Relaxed crystal structures

Ta4Pd (Fmmm), relaxed in r2SCAN:
{"group": "Fmmm", "cell": {"a": 3.418, "b": 4.541, "c": 22.327}, "sites": [["Ta", "8i", 0, 0, 0.1975], ["Ta", "8i", 0, 0, 0.404], ["Pd", "4a", 0, 0, 0]]}

Ta11WB6 (Cm), relaxed in r2SCAN:
{"group": "Im", "cell": {"a": 5.761, "b": 14.597, "c": 5.758, "beta": 90.09}, "sites": [["W", "2a", 0.3212, 0, 0.1629], ["Ta", "2a", 0.1586, 0, 0.6782], ["Ta", "2a", 0.6688, 0, 0.8434], ["Ta", "2a", 0.8395, 0, 0.3256], ["Ta", "4b", 0.3261, 0.3344, 0.1584], ["Ta", "4b", 0.1602, 0.3332, 0.6741], ["Ta", "4b", 0.6761, 0.3338, 0.8401], ["Ta", "4b", 0.8406, 0.3331, 0.3255], ["B", "4b", 0.001, 0.0961, 0.0014], ["B", "4b", 0.0003, 0.2349, 0.0003], ["B", "4b", -0.0028, 0.4327, -0.0024]]}

Ta5Ge2Si (I4/mcm), relaxed in r2SCAN:
{"group": "I4/mcm", "cell": {"a": 10.063, "c": 5.117}, "sites": [["Ta", "16k", 0.0739, 0.218, 0], ["Ta", "4b", 0, 0.5, 0.25], ["Si", "4a", 0, 0, 0.25], ["Ge", "8h", 0.1665, 0.6665, 0]]}

Ta5ReSi2 (P-4m2), relaxed in r2SCAN:
{"group": "P-4m2", "cell": {"a": 5.036, "c": 5.042}, "sites": [["Re", "1a", 0, 0, 0], ["Ta", "1d", 0, 0, 0.5], ["Ta", "4k", 0.2502, 0.5, 0.2477], ["Si", "2g", 0, 0.5, 0.7426]]}
